Relaxed structures from a DFT study of the etch step (*N)3SiF + HF(g) + H2O(g) → (*N)2SiF2 + *NH + H2O(g) (HF breaking the Si-N back bond, with H2O as the proton's relay) on amorphous Si3N4 with 4.3 NH2 and 4.3 NH per nm²

They can include metastable forms, forms that only their symmetry keeps from distorting, and reference structures, such as a clean host or a free molecule. Many lattices were held, and may come from another functional. Learned potentials proposed many of the starting structures, and made any amorphous part.

A slab (2 F, 29 H, 45 N, 1 O and 31 Si atoms), relaxed in r2SCAN+rVV10 with the first 39 atoms held:
108
Lattice="10.7284 0 0 0.5929 10.8538 0 0 0 25" pbc="T T F"
H 2.188 4.547 6
H 5.754 2.33 6.18
H 10.494 4.261 6.169
H 3.997 7.335 6.398
H 6.981 8.052 6.418
H 3.483 2.948 6.589
H 6.258 10.457 6.727
H 5.228 4.859 6.786
Si 1.007 4.577 6.898
H 1.956 8.568 7.009
H 10.335 1.802 7.179
N 3.734 6.919 7.282
Si 5.192 1.868 7.478
N 3.711 2.662 7.536
N 8.811 6.255 7.483
H 2.967 10.382 7.474
N 5.474 0.144 7.553
H 8.732 0.884 7.606
H 11.187 8.916 7.608
N 0.959 6.191 7.706
Si 7.428 7.49 7.714
N 8.138 0.096 7.828
Si 4.791 5.75 7.882
Si 2.231 7.385 7.867
N 10.335 8.554 8.019
N 1.193 3.546 8.275
Si 10.277 6.88 8.401
N 3.258 10.443 8.433
Si 10.619 2.415 8.501
N 6.178 6.616 8.522
Si 6.697 0.455 8.707
N 6.376 2.136 8.839
Si 2.889 3.427 8.774
Si 9.291 9.658 8.783
Si 8.696 4.95 8.914
N 7.897 8.588 8.904
N 9.094 3.269 8.985
N 3.942 4.813 9.137
N 2.371 7.853 9.543
Si 2.263 0.795 9.615
N 0.542 1.138 9.556
Si 3.486 9.263 9.631
Si 7.497 3.027 9.839
N 9.804 5.959 9.786
N 7.282 4.746 9.91
N 3.082 2.26 9.991
N 4.98 8.624 9.996
Si 6.638 8.919 10.041
Si 6.418 6.204 10.212
N 7.104 10.532 10.344
N 9.649 10.52 10.314
Si 3.922 5.097 10.823
N 3.43 10.562 10.807
Si 10.534 0.264 10.896
Si 1.954 7.081 11.109
N 7.04 7.585 11.097
N 5.01 6.288 11.249
N 2.292 5.347 11.271
Si 10.033 5.76 11.448
N 7.789 2.456 11.454
Si 8.428 10.345 11.51
Si 3.652 2.446 11.618
N 4.626 3.794 11.603
Si 4.691 7.95 11.615
N 0.975 9.676 11.601
N 10.504 4.123 11.83
N 11.097 7.061 11.764
N 3.031 7.994 12.146
N 4.74 1.271 12.239
N 10.494 1.356 12.255
Si 9.437 2.741 12.281
Si 1.443 4.218 12.3
Si 4.375 10.709 12.266
Si 10.642 8.592 12.433
N 8.962 8.867 12.374
N 2.201 2.693 12.548
H 5.088 4.006 12.486
Si 7.907 7.539 12.547
Si 6.449 1.775 12.551
N 8.762 6.054 12.578
N 5.264 9.28 12.579
N 7.387 0.391 12.898
H 8.255 5.241 12.919
Si 2.141 9.371 12.854
Si 1.265 1.385 13.275
N 2.949 10.83 13.322
H 5.753 9.121 13.456
H 7.908 10.693 13.741
N 6.193 2.895 13.822
F 1.464 4.899 13.78
N 9.024 3.13 13.911
N 0.856 8.827 13.871
N 7.022 7.654 14.033
H 6.36 6.916 14.246
H 7.009 3.315 14.251
H 9.629 6.136 14.307
H 9.673 3.73 14.403
H 8.834 2.334 14.51
H 5.438 2.712 14.469
H 0.353 5.97 14.722
H 0.899 8.214 14.671
H 7.609 7.8 14.847
N 0.837 1.609 14.9
O 10.21 6.173 15.103
H 0.352 2.407 15.284
H 1.483 1.223 15.572
H 10.1 4.944 16.032
F 10.128 4.081 16.478

A slab (2 F, 29 H, 45 N, 1 O and 31 Si atoms), relaxed in r2SCAN+rVV10 with the first 39 atoms held:
108
Lattice="10.7284 0 0 0.5929 10.8538 0 0 0 25" pbc="T T F"
H 2.188 4.547 6
H 5.754 2.33 6.18
H 10.494 4.261 6.169
H 3.997 7.335 6.398
H 6.981 8.052 6.418
H 3.483 2.948 6.589
H 6.258 10.457 6.727
H 5.228 4.859 6.786
Si 1.007 4.577 6.898
H 1.956 8.568 7.009
H 10.335 1.802 7.179
N 3.734 6.919 7.282
Si 5.192 1.868 7.478
N 3.711 2.662 7.536
N 8.811 6.255 7.483
H 2.967 10.382 7.474
N 5.474 0.144 7.553
H 8.732 0.884 7.606
H 11.187 8.916 7.608
N 0.959 6.191 7.706
Si 7.428 7.49 7.714
N 8.138 0.096 7.828
Si 4.791 5.75 7.882
Si 2.231 7.385 7.867
N 10.335 8.554 8.019
N 1.193 3.546 8.275
Si 10.277 6.88 8.401
N 3.258 10.443 8.433
Si 10.619 2.415 8.501
N 6.178 6.616 8.522
Si 6.697 0.455 8.707
N 6.376 2.136 8.839
Si 2.889 3.427 8.774
Si 9.291 9.658 8.783
Si 8.696 4.95 8.914
N 7.897 8.588 8.904
N 9.094 3.269 8.985
N 3.942 4.813 9.137
N 2.371 7.853 9.543
N 0.547 1.141 9.544
Si 2.265 0.795 9.611
Si 3.48 9.266 9.631
Si 7.489 3.031 9.843
N 9.838 5.914 9.798
N 7.275 4.747 9.891
N 3.078 2.26 9.989
N 4.973 8.631 9.99
Si 6.628 8.93 10.032
Si 6.42 6.21 10.224
N 7.094 10.54 10.333
N 9.639 10.548 10.305
Si 3.917 5.115 10.815
N 3.425 10.564 10.803
Si 10.53 0.278 10.881
Si 1.946 7.111 11.111
N 7.021 7.612 11.091
N 5.002 6.3 11.245
N 2.275 5.368 11.25
N 7.753 2.449 11.463
Si 9.982 5.868 11.476
Si 8.412 10.374 11.502
Si 3.646 2.455 11.61
N 4.603 3.813 11.607
Si 4.692 7.961 11.616
N 0.971 9.699 11.592
N 11.089 7.117 11.764
N 3.025 8.014 12.145
N 4.721 1.276 12.223
N 10.494 1.389 12.223
N 10.5 4.277 12.243
Si 4.365 10.713 12.264
Si 9.306 2.619 12.409
Si 1.583 4.301 12.425
Si 10.619 8.643 12.444
N 8.944 8.911 12.355
N 2.201 2.72 12.547
H 5.09 4.015 12.481
N 8.624 6.054 12.482
Si 7.884 7.575 12.546
Si 6.401 1.787 12.577
N 5.26 9.291 12.582
N 7.363 0.411 12.899
Si 2.132 9.395 12.852
H 10.276 4.558 13.217
Si 1.266 1.41 13.294
N 2.944 10.851 13.31
H 8.903 5.812 13.443
H 5.76 9.129 13.455
H 7.873 10.688 13.727
N 6.118 2.911 13.826
F 1.741 5.026 13.838
N 0.841 8.88 13.87
N 8.91 2.915 14.02
N 7.055 7.727 14.056
H 6.932 3.329 14.265
H 6.438 6.957 14.299
H 5.339 2.754 14.45
H 8.663 2.05 14.492
H 10.987 6.402 14.582
H 9.533 3.429 14.708
H 0.844 8.375 14.742
H 7.707 7.839 14.829
N 0.848 1.649 14.899
O 10.091 6.228 14.889
H 0.443 2.508 15.295
H 10.218 5.342 15.397
H 1.452 1.187 15.563
F 10.437 3.98 15.778

A slab (2 F, 29 H, 45 N, 1 O and 31 Si atoms), relaxed in r2SCAN+rVV10 with the first 39 atoms held:
108
Lattice="10.7284 0 0 0.5929 10.8538 0 0 0 25" pbc="T T F"
H 2.188 4.547 6
H 5.754 2.33 6.18
H 10.494 4.261 6.169
H 3.997 7.335 6.398
H 6.981 8.052 6.418
H 3.483 2.948 6.589
H 6.258 10.457 6.727
H 5.228 4.859 6.786
Si 1.007 4.577 6.898
H 1.956 8.568 7.009
H 10.335 1.802 7.179
N 3.734 6.919 7.282
Si 5.192 1.868 7.478
N 3.711 2.662 7.536
N 8.811 6.255 7.483
H 2.967 10.382 7.474
N 5.474 0.144 7.553
H 8.732 0.884 7.606
H 11.187 8.916 7.608
N 0.959 6.191 7.706
Si 7.428 7.49 7.714
N 8.138 0.096 7.828
Si 4.791 5.75 7.882
Si 2.231 7.385 7.867
N 10.335 8.554 8.019
N 1.193 3.546 8.275
Si 10.277 6.88 8.401
N 3.258 10.443 8.433
Si 10.619 2.415 8.501
N 6.178 6.616 8.522
Si 6.697 0.455 8.707
N 6.376 2.136 8.839
Si 2.889 3.427 8.774
Si 9.291 9.658 8.783
Si 8.696 4.95 8.914
N 7.897 8.588 8.904
N 9.094 3.269 8.985
N 3.942 4.813 9.137
N 2.371 7.853 9.543
N 0.55 1.145 9.547
Si 2.27 0.796 9.61
Si 3.477 9.266 9.633
Si 7.487 3.034 9.843
N 9.835 5.915 9.798
N 7.273 4.748 9.888
N 3.086 2.261 9.986
N 4.971 8.632 9.985
Si 6.624 8.931 10.028
Si 6.419 6.212 10.224
N 7.096 10.54 10.329
N 9.641 10.551 10.298
Si 3.917 5.11 10.817
N 3.427 10.567 10.805
Si 10.534 0.27 10.872
Si 1.949 7.105 11.11
N 7.005 7.62 11.098
N 5 6.297 11.241
N 2.276 5.361 11.255
N 7.756 2.466 11.471
Si 9.986 5.856 11.48
Si 8.415 10.361 11.494
Si 3.656 2.453 11.605
N 4.612 3.811 11.61
Si 4.701 7.961 11.614
N 0.977 9.697 11.586
N 11.093 7.109 11.755
N 3.03 8.012 12.139
N 4.728 1.274 12.224
N 10.493 1.376 12.224
N 10.487 4.27 12.25
N 8.952 8.9 12.329
Si 4.367 10.712 12.266
Si 9.316 2.62 12.398
Si 1.566 4.298 12.425
Si 10.624 8.634 12.433
N 2.203 2.714 12.534
H 5.089 4.026 12.486
N 8.626 6.063 12.479
Si 7.88 7.578 12.55
Si 6.416 1.775 12.59
N 5.251 9.29 12.59
N 7.366 0.39 12.888
Si 2.13 9.382 12.853
Si 1.27 1.406 13.252
H 10.276 4.592 13.264
N 2.935 10.851 13.312
H 8.819 5.68 13.416
H 5.809 9.142 13.431
H 7.919 10.685 13.73
N 6.11 2.869 13.866
F 1.75 4.981 13.852
N 0.837 8.869 13.863
N 8.929 2.771 14.041
N 7.063 7.76 14.058
H 6.4 7.028 14.295
H 5.293 2.699 14.436
H 6.921 3.171 14.391
H 9.19 3.63 14.542
H 9.123 1.937 14.579
F 9.854 5.123 14.689
H 0.803 8.274 14.679
H 7.75 7.813 14.818
N 0.838 1.684 14.876
H 0.465 2.574 15.175
H 9.704 6.521 15.397
H 1.501 1.325 15.549
O 9.54 7.451 15.711
H 9.653 7.421 16.664

A slab (2 F, 29 H, 45 N, 1 O and 31 Si atoms), relaxed in r2SCAN+rVV10 with the first 39 atoms held:
108
Lattice="10.7284 0 0 0.5929 10.8538 0 0 0 25" pbc="T T F"
H 2.188 4.547 6
H 5.754 2.33 6.18
H 10.494 4.261 6.169
H 3.997 7.335 6.398
H 6.981 8.052 6.418
H 3.483 2.948 6.589
H 6.258 10.457 6.727
H 5.228 4.859 6.786
Si 1.007 4.577 6.898
H 1.956 8.568 7.009
H 10.335 1.802 7.179
N 3.734 6.919 7.282
Si 5.192 1.868 7.478
N 3.711 2.662 7.536
N 8.811 6.255 7.483
H 2.967 10.382 7.474
N 5.474 0.144 7.553
H 8.732 0.884 7.606
H 11.187 8.916 7.608
N 0.959 6.191 7.706
Si 7.428 7.49 7.714
N 8.138 0.096 7.828
Si 4.791 5.75 7.882
Si 2.231 7.385 7.867
N 10.335 8.554 8.019
N 1.193 3.546 8.275
Si 10.277 6.88 8.401
N 3.258 10.443 8.433
Si 10.619 2.415 8.501
N 6.178 6.616 8.522
Si 6.697 0.455 8.707
N 6.376 2.136 8.839
Si 2.889 3.427 8.774
Si 9.291 9.658 8.783
Si 8.696 4.95 8.914
N 7.897 8.588 8.904
N 9.094 3.269 8.985
N 3.942 4.813 9.137
N 2.371 7.853 9.543
Si 2.26 0.79 9.619
N 0.541 1.144 9.557
Si 3.496 9.258 9.629
Si 7.488 3.027 9.843
N 9.813 5.972 9.779
N 7.285 4.745 9.911
N 3.041 2.275 10.022
N 4.992 8.624 10.002
Si 6.649 8.92 10.048
Si 6.447 6.216 10.217
N 7.111 10.532 10.344
N 9.651 10.532 10.312
Si 3.97 5.115 10.814
N 3.442 10.559 10.8
Si 10.533 0.271 10.899
H 0.22 3.696 10.921
Si 1.987 7.102 11.137
N 7.067 7.593 11.102
N 5.047 6.298 11.255
N 7.736 2.41 11.449
N 2.392 5.391 11.419
Si 10.056 5.746 11.443
Si 8.436 10.334 11.512
Si 3.687 2.453 11.617
N 4.682 3.786 11.551
N 10.303 4.044 11.625
Si 4.712 7.961 11.628
N 0.978 9.689 11.597
N 0.397 7.06 11.747
N 4.754 1.257 12.213
N 10.514 1.39 12.248
N 3.05 8.041 12.153
Si 9.356 2.729 12.259
Si 4.378 10.711 12.263
H 5.169 4.003 12.417
Si 10.656 8.582 12.423
N 8.98 8.861 12.361
Si 6.441 1.741 12.551
N 8.817 6.059 12.588
Si 7.938 7.519 12.557
N 5.276 9.291 12.598
N 2.341 2.784 12.708
N 7.394 0.37 12.909
Si 2.219 4.492 12.907
Si 2.14 9.412 12.853
H 8.428 5.251 13.071
Si 1.284 1.487 13.243
N 2.345 0.038 13.292
H 5.822 9.155 13.445
H 7.91 10.659 13.744
N 6.178 2.83 13.841
F 0.993 4.932 13.822
N 8.983 3.249 13.865
F 3.425 4.941 13.874
N 0.865 8.844 13.869
N 7.031 7.636 14.029
H 6.255 6.99 14.142
H 6.864 3.488 14.178
H 5.309 2.831 14.35
H 9.855 3.472 14.344
H 8.526 2.542 14.432
H 9.691 6.276 14.439
H 0.904 8.179 14.63
N 0.751 1.889 14.828
H 7.632 7.54 14.845
H 10.763 1.267 15.187
O 9.778 6.622 15.345
H 1.499 1.935 15.511
H 10.412 6.029 15.759
